Relaxed structures: amorphous SiO2/HfO2 with an oxide layer of 50% Ga and 50% Ra

Each slab has the added oxide between SiO2 below and HfO2 above. Learned potentials melted, quenched and relaxed it. DFT then relaxed only its middle, for up to 12 steps.

A slab (Ga4Hf24O106Ra4Si24), relaxed in r2SCAN:
162
Lattice="10.5 0 0 0 10.5 0 0 0 30" pbc="T T F"
O 0.847 8.879 5.372
O 0.932 1.259 5.588
O 0.265 6.257 5.699
O 2.784 7.264 5.714
Si 1.23 7.497 6.142
Si 0.783 10.255 6.223
O 1.045 3.868 6.293
O 5.348 8.243 6.324
O 8.918 4.305 6.361
O 4.71 5.647 6.452
Si 10.377 4.962 6.606
Si 4.135 7.156 6.571
Si 1.398 2.364 6.717
O 9.794 10.191 6.819
O 8.168 1.87 6.942
O 2.973 2.084 7.018
O 4.761 0.127 7.108
O 6.418 3.913 7.139
O 2.071 10.156 7.241
Si 7.937 3.423 7.316
O 7.31 9.97 7.324
Si 5.804 9.42 7.392
Si 8.584 0.428 7.566
Si 3.33 0.616 7.648
Si 5.347 4.935 7.768
O 1.03 7.616 7.772
O 0.608 2.029 8.098
O 3.703 7.353 8.13
O 10.328 5.417 8.168
O 4.253 4.157 8.677
O 5.888 6.121 8.79
O 8.192 3.64 8.889
Si 0.256 6.779 8.937
O 5.713 8.797 8.896
O 9.165 0.664 9.088
Si 4.938 7.411 9.186
O 3.46 0.611 9.255
O 9.443 7.664 9.418
Si 10.489 1.513 9.505
Si 3.978 3.697 10.221
O 1.251 6.461 10.185
O 1.089 0.686 10.347
O 2.683 2.755 10.421
Si 8.688 3.596 10.427
Si 2.645 1.122 10.54
O 10.04 2.726 10.458
O 5.252 2.833 10.737
O 4.469 7.427 10.71
Si 9.245 8.382 10.882
O 8.998 5.067 10.971
O 8.306 9.689 11.1
O 3.706 4.981 11.176
O 0.313 8.513 11.343
O 7.662 2.973 11.515
Si 1.083 7.118 11.675
O 3.343 0.522 11.839
Si 3.999 6.399 11.849
O 8.516 7.373 11.926
Si 6.22 2.45 11.975
O 6.402 0.833 12.221
Si 9.094 5.911 12.346
O 2.584 7.15 12.415
Si 7.318 9.91 12.398
O 5.997 8.977 12.476
O 0.203 6.146 12.617
Ga 4.59 10.097 12.704
O 5.052 6.257 13.034
O 5.521 2.962 13.329
O 8.331 5.371 13.612
O 0.756 8.912 13.762
O 8.187 9.935 13.761
O 3.818 9.677 14.278
Hf 2.442 8.327 14.508
Ga 9.692 9.216 14.578
Si 5.208 6.277 14.666
Si 5.315 3.136 14.947
O 5.477 4.761 15.201
Ga 8.195 6.262 15.2
O 3.787 6.852 15.187
O 6.489 7.056 15.286
O 3.804 2.87 15.496
O 9.305 7.659 15.629
O 6.369 2.352 15.837
O 9.873 10.067 16.209
O 1.664 8.375 16.286
O 8.629 4.962 16.397
O 1.06 3.757 16.646
Ra 6.983 10.415 16.581
Hf 2.88 3.396 17.174
Ga 10.171 4.738 17.283
Hf 10.424 8.364 17.371
Ra 6.583 4.349 17.836
Ra 3.66 7.681 17.84
O 0.141 6.394 18.039
Ra 0.092 1.207 18.055
O 3.547 4.95 18.224
O 2.521 1.841 18.289
O 5.477 9.465 18.519
O 9.031 9.292 18.689
O 9.862 3.862 18.918
O 1.25 8.942 18.866
O 4.846 2.427 19.139
O 7.677 2.203 19.191
O 8.418 6.203 19.664
O 5.321 6.092 19.965
Hf 10.391 5.984 20.073
Hf 3.048 2.013 20.28
O 2.092 3.748 20.278
Hf 3.388 5.249 20.266
O 1.847 6.607 20.317
Hf 5.457 9.47 20.398
Hf 9.008 2.854 20.509
O 1.906 0.406 20.627
Hf 6.087 2.255 20.585
O 3.742 8.421 20.624
Hf 8.598 9.533 20.602
O 6.996 0.3 20.71
Hf 1.788 8.936 20.754
O 7.269 3.966 20.939
O 6.97 8.162 20.927
O 9.614 0.824 21.015
Hf 7.01 6.066 20.956
O 10.13 7.941 21.109
O 4.596 0.803 21.18
O 4.575 3.874 21.245
O 9.983 4.434 21.296
O 3.211 2.481 22.807
O 8.458 2.479 22.803
O 3.206 5.972 22.809
O 8.455 5.972 22.811
O 3.209 9.471 22.81
O 8.458 9.469 22.809
O 0.484 2.475 23.004
O 5.735 2.474 22.999
O 0.481 5.974 23.012
O 5.733 5.973 23.006
O 0.484 9.472 23.007
O 5.734 9.473 23.004
Hf 4.622 0.724 23.293
Hf 9.872 0.724 23.291
Hf 4.618 4.223 23.292
Hf 9.868 4.223 23.296
Hf 4.619 7.721 23.293
Hf 9.869 7.723 23.299
Hf 1.956 2.474 24.391
Hf 7.206 2.474 24.388
Hf 1.955 5.972 24.396
Hf 7.204 5.972 24.394
Hf 1.955 9.472 24.394
Hf 7.204 9.472 24.392
O 0.809 0.724 24.817
O 3.249 0.726 24.763
O 6.058 0.725 24.817
O 8.498 0.726 24.758
O 0.806 4.222 24.823
O 3.247 4.223 24.765
O 6.056 4.222 24.817
O 8.497 4.222 24.768
O 0.806 7.725 24.827
O 3.246 7.722 24.764
O 6.056 7.724 24.82
O 8.496 7.723 24.769
